Relaxed structures from a DFT study of CH2CHCH adsorbed on Si-terminated Mo5Si3(110)

They can include metastable forms and reference structures, such as a clean host or a free molecule. Learned potentials proposed many of the starting structures, and made any amorphous part.

A slab (C3H4Mo30Si24), relaxed in rev-vdW-DF2 with the first 21 atoms held:
61
Lattice="10.0396 0 0 -0.743 10.012 0 0 0 25" pbc="T T F"
Si 9.141 0.834 6
Si 7.344 2.503 6
Si 5.547 4.172 6
Si 3.75 5.84 6
Si 1.953 7.509 6
Si 0.156 9.178 6
Mo 6.842 0.161 7.01
Mo 1.4 1.508 7.01
Mo 3.248 3.498 7.01
Mo 7.846 4.845 7.01
Mo -0.346 6.835 7.01
Mo 4.251 8.183 7.01
Si 4.121 0.834 7.129
Si 0.527 4.172 7.129
Si 6.973 7.509 7.129
Mo 8.93 2.409 8.058
Mo 5.758 2.597 8.058
Mo 5.335 5.746 8.058
Mo 2.164 5.935 8.058
Mo 1.741 9.083 8.058
Mo 8.61 9.272 8.058
Mo 5.013 0.002 9.426
Si 0.78 0.832 9.371
Si 7.465 0.832 9.374
Mo 1.426 3.352 9.446
Si 3.894 4.168 9.371
Si 7.212 4.163 9.388
Mo -0.355 4.981 9.425
Mo 7.852 6.681 9.427
Si 0.277 7.512 9.375
Si 3.644 7.487 9.377
Mo 6.094 8.317 9.431
Mo 3.253 1.636 9.499
Mo 8.973 2.394 10.711
Mo 2.14 5.934 10.717
Mo 1.775 9.126 10.721
Mo 8.604 9.258 10.721
Mo 5.724 2.557 10.752
Mo 5.333 5.731 10.793
Mo 6.844 0.132 11.721
Mo 7.884 4.849 11.735
Mo -0.379 6.798 11.715
Mo 4.256 8.22 11.717
Mo 1.349 1.497 11.782
Mo 3.168 3.563 11.753
Si 0.504 4.179 11.833
Si 6.966 7.501 11.833
Si 4.219 0.806 11.976
Si 7.423 2.499 12.688
Si 1.927 7.531 12.725
Si 0.13 9.132 12.737
Si 9.121 0.795 12.796
Si 5.613 4.121 12.818
Si 3.691 5.908 12.764
C 3.183 1.822 13.221
H 2.222 1.311 13.595
C 3.464 2.981 14.009
C 4.843 3.426 14.441
H 2.629 3.344 14.62
H 5.455 2.593 14.826
H 4.777 4.199 15.221

A slab (C3H4Mo30Si24), relaxed in rev-vdW-DF2 with the first 21 atoms held:
61
Lattice="10.0396 0 0 -0.743 10.012 0 0 0 25" pbc="T T F"
Si 9.141 0.834 6
Si 7.344 2.503 6
Si 5.547 4.172 6
Si 3.75 5.84 6
Si 1.953 7.509 6
Si 0.156 9.178 6
Mo 6.842 0.161 7.01
Mo 1.4 1.508 7.01
Mo 3.248 3.498 7.01
Mo 7.846 4.845 7.01
Mo -0.346 6.835 7.01
Mo 4.251 8.183 7.01
Si 4.121 0.834 7.129
Si 0.527 4.172 7.129
Si 6.973 7.509 7.129
Mo 8.93 2.409 8.058
Mo 5.758 2.597 8.058
Mo 5.335 5.746 8.058
Mo 2.164 5.935 8.058
Mo 1.741 9.083 8.058
Mo 8.61 9.272 8.058
Mo 5.001 0.012 9.412
Si 0.776 0.84 9.373
Si 7.471 0.832 9.378
Mo 3.248 1.667 9.423
Mo 1.412 3.355 9.415
Si 3.873 4.183 9.415
Si 7.208 4.187 9.388
Mo -0.35 4.987 9.43
Mo 7.853 6.691 9.44
Si 0.284 7.497 9.38
Si 3.629 7.482 9.39
Mo 6.091 8.323 9.43
Mo 8.975 2.428 10.715
Mo 5.773 2.571 10.721
Mo 1.744 9.122 10.69
Mo 8.595 9.257 10.728
Mo 5.345 5.758 10.83
Mo 2.141 5.909 10.781
Mo 6.842 0.155 11.735
Mo 1.421 1.512 11.73
Mo 7.944 4.877 11.74
Mo -0.358 6.819 11.742
Mo 4.279 8.285 11.716
Si 4.129 0.833 11.793
Mo 3.22 3.413 11.822
Si 0.566 4.161 11.832
Si 6.971 7.521 11.843
Si 7.429 2.504 12.717
Si 1.967 7.626 12.693
Si 0.153 9.19 12.75
Si 9.164 0.838 12.756
Si 5.684 4.16 12.776
Si 3.727 5.999 12.789
C 4.485 3.255 13.881
H 4.707 2.206 14.103
C 3.319 3.825 14.365
C 3.241 5.313 14.514
H 2.217 5.661 14.721
H 2.592 3.199 14.895
H 3.895 5.673 15.328

A slab (C3H4Mo30Si24), relaxed in rev-vdW-DF2 with the first 21 atoms held:
61
Lattice="10.0396 0 0 -0.743 10.012 0 0 0 25" pbc="T T F"
Si 9.141 0.834 6
Si 7.344 2.503 6
Si 5.547 4.172 6
Si 3.75 5.84 6
Si 1.953 7.509 6
Si 0.156 9.178 6
Mo 6.842 0.161 7.01
Mo 1.4 1.508 7.01
Mo 3.248 3.498 7.01
Mo 7.846 4.845 7.01
Mo -0.346 6.835 7.01
Mo 4.251 8.183 7.01
Si 4.121 0.834 7.129
Si 0.527 4.172 7.129
Si 6.973 7.509 7.129
Mo 8.93 2.409 8.058
Mo 5.758 2.597 8.058
Mo 5.335 5.746 8.058
Mo 2.164 5.935 8.058
Mo 1.741 9.083 8.058
Mo 8.61 9.272 8.058
Mo 5.001 0.019 9.438
Si 0.784 0.803 9.389
Si 7.479 0.818 9.377
Mo 3.243 1.652 9.439
Mo 1.4 3.345 9.428
Si 3.854 4.185 9.378
Si 7.226 4.174 9.372
Mo -0.346 5.002 9.423
Mo 7.863 6.697 9.421
Si 0.309 7.543 9.379
Si 3.591 7.516 9.387
Mo 6.083 8.317 9.427
Mo 8.938 2.442 10.702
Mo 5.743 2.58 10.725
Mo 5.369 5.756 10.703
Mo 2.144 5.904 10.779
Mo 8.577 9.25 10.772
Mo 1.768 9.114 10.854
Mo 6.822 0.153 11.73
Mo 1.408 1.576 11.723
Mo 3.243 3.472 11.731
Mo 7.852 4.852 11.727
Mo -0.389 6.775 11.661
Mo 4.326 8.194 11.712
Si 0.521 4.18 11.847
Si 6.988 7.499 11.846
Si 4.123 0.83 11.86
Si 9.149 0.931 12.715
Si 7.339 2.511 12.747
Si 5.556 4.168 12.746
Si 3.845 5.851 12.716
Si 2 7.47 12.82
Si 0.088 9.204 12.807
C -0.15 8.825 14.629
C 1.889 7.391 14.741
H 1.932 6.32 15.018
H 2.816 7.836 15.147
H 9.03 9.286 15.13
C 0.687 8.044 15.33
H 0.505 7.872 16.399

A slab (C3H4Mo30Si24), relaxed in rev-vdW-DF2 with the first 21 atoms held:
61
Lattice="10.0396 0 0 -0.743 10.012 0 0 0 25" pbc="T T F"
Si 9.141 0.834 6
Si 7.344 2.503 6
Si 5.547 4.172 6
Si 3.75 5.84 6
Si 1.953 7.509 6
Si 0.156 9.178 6
Mo 6.842 0.161 7.01
Mo 1.4 1.508 7.01
Mo 3.248 3.498 7.01
Mo 7.846 4.845 7.01
Mo -0.346 6.835 7.01
Mo 4.251 8.183 7.01
Si 4.121 0.834 7.129
Si 0.527 4.172 7.129
Si 6.973 7.509 7.129
Mo 8.93 2.409 8.058
Mo 5.758 2.597 8.058
Mo 5.335 5.746 8.058
Mo 2.164 5.935 8.058
Mo 1.741 9.083 8.058
Mo 8.61 9.272 8.058
Mo 5.014 0.025 9.423
Si 0.743 0.841 9.39
Si 7.5 0.866 9.378
Mo 3.233 1.644 9.428
Mo 1.407 3.356 9.439
Si 7.229 4.137 9.387
Si 3.887 4.154 9.378
Mo -0.352 4.989 9.438
Mo 7.844 6.682 9.427
Si 0.263 7.518 9.377
Si 3.628 7.515 9.372
Mo 6.097 8.337 9.421
Mo 5.343 5.78 10.702
Mo 2.149 5.918 10.726
Mo 1.773 9.094 10.703
Mo 5.729 2.575 10.779
Mo 8.59 9.237 10.771
Mo 8.957 2.436 10.853
Mo 6.785 0.111 11.66
Mo 1.467 1.521 11.724
Mo 3.223 3.49 11.731
Mo 7.853 4.92 11.713
Mo -0.352 6.815 11.731
Mo 4.257 8.188 11.727
Si 4.129 0.829 11.847
Si 6.962 7.523 11.846
Si 0.523 4.173 11.86
Si 5.551 4.268 12.715
Si 3.746 5.849 12.746
Si 1.961 7.505 12.747
Si 0.252 9.193 12.715
Si 9.174 0.769 12.805
Si 7.301 2.55 12.819
C 8.787 0.481 14.617
C 7.209 2.411 14.737
H 6.135 2.375 15.001
H 8.556 9.66 15.113
H 7.584 3.362 15.16
C 7.94 1.25 15.319
H 7.766 1.04 16.382

A slab (C3H4Mo30Si24), relaxed in rev-vdW-DF2 with the first 21 atoms held:
61
Lattice="10.0396 0 0 -0.743 10.012 0 0 0 25" pbc="T T F"
Si 9.141 0.834 6
Si 7.344 2.503 6
Si 5.547 4.172 6
Si 3.75 5.84 6
Si 1.953 7.509 6
Si 0.156 9.178 6
Mo 6.842 0.161 7.01
Mo 1.4 1.508 7.01
Mo 3.248 3.498 7.01
Mo 7.846 4.845 7.01
Mo -0.346 6.835 7.01
Mo 4.251 8.183 7.01
Si 4.121 0.834 7.129
Si 0.527 4.172 7.129
Si 6.973 7.509 7.129
Mo 8.93 2.409 8.058
Mo 5.758 2.597 8.058
Mo 5.335 5.746 8.058
Mo 2.164 5.935 8.058
Mo 1.741 9.083 8.058
Mo 8.61 9.272 8.058
Si 0.765 0.834 9.374
Si 7.46 0.822 9.4
Mo 3.234 1.661 9.431
Mo 1.401 3.356 9.415
Si 3.864 4.189 9.371
Si 7.216 4.175 9.375
Mo -0.355 4.994 9.42
Mo 7.856 6.692 9.4
Si 0.281 7.52 9.383
Si 3.619 7.518 9.379
Mo 6.072 8.332 9.441
Mo 4.998 0.021 9.525
Mo 8.916 2.418 10.72
Mo 5.726 2.556 10.722
Mo 5.335 5.771 10.744
Mo 2.158 5.944 10.719
Mo 1.803 9.117 10.742
Mo 8.576 9.285 10.745
Mo 1.378 1.541 11.71
Mo 3.211 3.521 11.708
Mo 7.854 4.848 11.717
Mo -0.332 6.843 11.728
Si 7.061 7.443 11.75
Si 0.514 4.184 11.824
Mo 6.867 0.13 11.907
Mo 4.303 8.113 11.856
Si 4.027 0.921 11.969
Si 7.331 2.523 12.745
Si 5.546 4.147 12.725
Si 0.182 9.191 12.734
Si 9.183 0.859 12.799
Si 3.732 5.789 12.793
Si 1.945 7.521 12.768
C 5.248 8.854 13.603
C 4.445 0.805 13.866
C 5.745 0.114 14.117
H 5.983 8.253 14.159
H 3.617 0.242 14.338
H 4.433 1.833 14.258
H 6.344 0.474 14.965
